Relaxed structures: TiAl(101) on ThO2(111) (fluorite structure)

The metal film is strained to fit the substrate, and the learned potential PET-MAD placed it. DFT then relaxed the substrate's upper half and the film's two nearest planes, with the rest of the film rigid.

The interface (32 Al, 54 O, 27 Th and 32 Ti atoms), relaxed in r2SCAN+rVV10:
145
Lattice="5.9258 10.2637 0 -11.8516 0 0 0 0 28.1601" pbc="T T F"
O -7.902 2.281 5.5
O -3.952 2.281 5.5
O -0.001 2.281 5.5
O -5.927 5.703 5.5
O -1.977 5.703 5.5
O 1.974 5.703 5.5
O -3.952 9.124 5.5
O -0.001 9.124 5.5
O 3.949 9.124 5.5
Th -9.879 1.142 6.263
Th -5.928 1.142 6.263
Th -1.977 1.142 6.263
Th -7.903 4.563 6.263
Th -3.953 4.563 6.263
Th -0.002 4.563 6.263
Th -5.928 7.984 6.263
Th -1.977 7.984 6.263
Th 1.973 7.984 6.263
O -7.902 0 7.082
O -3.952 0 7.082
O -0.001 0 7.082
O -5.927 3.421 7.082
O -1.977 3.421 7.082
O 1.974 3.421 7.082
O -3.952 6.842 7.082
O -0.001 6.842 7.082
O 3.949 6.842 7.082
O -9.876 1.14 8.637
O -5.926 1.14 8.637
O -1.975 1.14 8.637
O -7.901 4.561 8.637
O -3.951 4.561 8.637
O 0 4.561 8.637
O -5.926 7.982 8.637
O -1.975 7.982 8.637
O 1.975 7.982 8.637
Th -7.901 0 9.46
Th -3.95 0 9.46
Th 0 0 9.46
Th -5.926 3.421 9.46
Th -1.975 3.421 9.46
Th 1.975 3.421 9.46
Th -3.951 6.842 9.46
Th 0 6.842 9.46
Th 3.95 6.842 9.46
O -4.002 9.152 10.246
O -7.947 2.269 10.265
O -3.952 2.28 10.29
O 0.079 2.281 10.312
O -5.939 5.747 10.265
O -1.979 5.66 10.264
O 1.962 5.708 10.303
O 0.038 9.149 10.268
O 3.987 9.052 10.31
O -6.066 3.502 11.785
O -3.932 6.892 11.796
O -0.04 6.863 11.823
O -2.011 10.222 11.796
O -1.846 3.276 11.921
O 2.178 10.228 11.933
O -0.137 0.075 11.998
O 3.902 6.785 12.048
O 1.993 3.485 12.051
Th -2.048 5.705 12.635
Th -3.96 9.128 12.604
Th -0.039 9.183 12.637
Th -7.846 2.231 12.682
Th -3.954 2.282 12.681
Th -5.855 5.675 12.681
Th 1.818 5.785 12.733
Th 0.073 2.305 12.812
Th 3.968 9.029 12.806
O -5.899 1.151 13
O -3.946 4.531 13.008
O -9.75 1.005 13.473
O -5.747 7.937 13.472
O -2.036 8.019 13.496
O -0.107 4.758 13.556
O 1.75 7.969 13.552
O -2.207 1.326 14.202
O -7.134 4.116 14.298
Al -1.976 7.983 15.405
Ti -9.479 0.626 15.454
Ti -0.443 5.204 15.521
Ti -5.279 7.893 15.453
Ti 1.202 8.047 15.516
Al -6.459 0.38 15.686
Ti -3.424 0.406 15.747
Ti -2.069 2.777 15.746
Al -3.562 5.405 15.686
Al -0.454 0.26 15.813
Ti -7.991 3.024 15.838
Ti -6.617 5.409 15.836
Al -4.918 2.837 15.914
Al 0.948 2.904 15.905
Al 3.886 8.002 15.903
Al 2.317 5.504 15.959
Al -0.628 7.206 17.841
Al -2.101 4.657 17.932
Ti -3.567 7.219 17.914
Al -5.014 9.736 17.949
Ti -2.11 9.743 17.914
Al 0.845 9.756 17.929
Al -9.516 2.032 18.002
Ti -6.549 2.047 17.986
Ti -0.636 2.035 18.005
Al -3.565 2.057 18.031
Ti -5.047 4.646 17.984
Al -8.063 4.655 18.038
Al -6.519 7.224 18.001
Ti 3.844 9.796 18.008
Ti 0.822 4.62 18.057
Ti 2.336 7.242 18.056
Ti -11.058 1.251 20.243
Al -8.095 1.251 20.243
Ti -5.132 1.251 20.243
Al -2.17 1.251 20.243
Ti -9.577 3.817 20.243
Al -6.614 3.817 20.243
Ti -3.651 3.817 20.243
Al -0.688 3.817 20.243
Ti -8.095 6.383 20.243
Al -5.133 6.383 20.243
Ti -2.17 6.383 20.243
Al 0.793 6.383 20.243
Ti -6.614 8.949 20.243
Al -3.651 8.949 20.243
Ti -0.688 8.949 20.243
Al 2.275 8.949 20.243
Ti -9.62 0.421 22.551
Al -6.657 0.421 22.551
Ti -3.694 0.421 22.551
Al -0.731 0.421 22.551
Ti -8.139 2.987 22.551
Al -5.176 2.987 22.551
Ti -2.213 2.987 22.551
Al 0.75 2.987 22.551
Ti -6.657 5.553 22.551
Al -3.694 5.553 22.551
Ti -0.731 5.553 22.551
Al 2.231 5.553 22.551
Ti -5.176 8.119 22.551
Al -2.213 8.119 22.551
Ti 0.75 8.119 22.551
Al 3.713 8.119 22.551

The substrate's slab alone (54 O and 27 Th atoms), relaxed in r2SCAN+rVV10:
81
Lattice="5.9258 10.2637 0 -11.8516 0 0 0 0 28.1601" pbc="T T F"
O -7.902 2.281 5.5
O -3.952 2.281 5.5
O -0.001 2.281 5.5
O -5.927 5.703 5.5
O -1.977 5.703 5.5
O 1.974 5.703 5.5
O -3.952 9.124 5.5
O -0.001 9.124 5.5
O 3.949 9.124 5.5
Th -9.879 1.142 6.263
Th -5.928 1.142 6.263
Th -1.977 1.142 6.263
Th -7.903 4.563 6.263
Th -3.953 4.563 6.263
Th -0.002 4.563 6.263
Th -5.928 7.984 6.263
Th -1.977 7.984 6.263
Th 1.973 7.984 6.263
O -7.902 0 7.082
O -3.952 0 7.082
O -0.001 0 7.082
O -5.927 3.421 7.082
O -1.977 3.421 7.082
O 1.974 3.421 7.082
O -3.952 6.842 7.082
O -0.001 6.842 7.082
O 3.949 6.842 7.082
O -9.876 1.14 8.637
O -5.926 1.14 8.637
O -1.975 1.14 8.637
O -7.901 4.561 8.637
O -3.951 4.561 8.637
O 0 4.561 8.637
O -5.926 7.982 8.637
O -1.975 7.982 8.637
O 1.975 7.982 8.637
Th -7.901 0 9.46
Th -3.95 0 9.46
Th 0 0 9.46
Th -5.926 3.421 9.46
Th -1.975 3.421 9.46
Th 1.975 3.421 9.46
Th -3.951 6.842 9.46
Th 0 6.842 9.46
Th 3.95 6.842 9.46
O -7.901 2.28 10.284
O -3.95 2.28 10.284
O 0 2.28 10.284
O -5.925 5.702 10.284
O -1.975 5.702 10.284
O 1.976 5.702 10.284
O -3.95 9.123 10.284
O 0 9.123 10.284
O 3.951 9.123 10.284
O -7.9 0.001 11.839
O -3.95 0.001 11.839
O 0.001 0.001 11.839
O -5.925 3.422 11.839
O -1.974 3.422 11.839
O 1.976 3.422 11.839
O -3.95 6.843 11.839
O 0.001 6.843 11.839
O 3.952 6.843 11.839
Th -7.901 2.282 12.657
Th -3.95 2.282 12.657
Th 0 2.282 12.657
Th -5.926 5.703 12.657
Th -1.975 5.703 12.657
Th 1.976 5.703 12.657
Th -3.95 9.124 12.657
Th 0 9.124 12.657
Th 3.951 9.124 12.657
O -9.875 1.141 13.42
O -5.925 1.141 13.42
O -1.974 1.141 13.42
O -7.9 4.563 13.42
O -3.95 4.563 13.42
O 0.001 4.563 13.42
O -5.925 7.984 13.42
O -1.974 7.984 13.42
O 1.976 7.984 13.42

The strained film alone (32 Al and 32 Ti atoms), relaxed in r2SCAN+rVV10:
64
Lattice="5.9258 10.2637 0 -11.8516 0 0 0 0 28.1601" pbc="T T F"
Al -6.76 0.513 15.727
Al -0.835 0.513 15.727
Al -5.279 3.079 15.727
Al 0.647 3.079 15.727
Al -3.797 5.645 15.727
Al 2.128 5.645 15.727
Al -2.316 8.21 15.727
Al 3.61 8.21 15.727
Ti -9.747 0.526 15.837
Ti -3.821 0.526 15.837
Ti -8.265 3.092 15.837
Ti -2.339 3.092 15.837
Ti -6.784 5.658 15.837
Ti -0.858 5.658 15.837
Ti -5.302 8.224 15.837
Ti 0.623 8.224 15.837
Al -9.84 2.289 18.012
Ti -6.879 2.291 18.017
Al -3.914 2.289 18.012
Ti -0.954 2.291 18.017
Al -8.359 4.855 18.012
Ti -5.398 4.857 18.017
Al -2.433 4.855 18.012
Ti 0.528 4.857 18.017
Al -6.877 7.421 18.012
Ti -3.916 7.423 18.017
Al -0.951 7.421 18.012
Ti 2.009 7.423 18.017
Al -5.396 9.987 18.012
Ti -2.435 9.989 18.017
Al 0.53 9.987 18.012
Ti 3.491 9.989 18.017
Al -8.441 1.481 20.272
Ti -5.478 1.481 20.272
Al -2.515 1.481 20.272
Ti 0.448 1.481 20.272
Al -6.96 4.046 20.272
Ti -3.997 4.046 20.272
Al -1.034 4.046 20.272
Ti 1.929 4.046 20.272
Al -5.478 6.612 20.272
Ti -2.515 6.612 20.272
Al 0.448 6.612 20.272
Ti 3.411 6.612 20.272
Al -3.997 9.178 20.272
Ti -1.034 9.178 20.272
Al 1.929 9.178 20.272
Ti 4.892 9.178 20.272
Ti -9.966 0.65 22.579
Al -7.003 0.65 22.579
Ti -4.04 0.65 22.579
Al -1.077 0.65 22.579
Ti -8.484 3.216 22.579
Al -5.521 3.216 22.579
Ti -2.558 3.216 22.579
Al 0.404 3.216 22.579
Ti -7.003 5.782 22.579
Al -4.04 5.782 22.579
Ti -1.077 5.782 22.579
Al 1.886 5.782 22.579
Ti -5.521 8.348 22.579
Al -2.558 8.348 22.579
Ti 0.404 8.348 22.579
Al 3.367 8.348 22.579
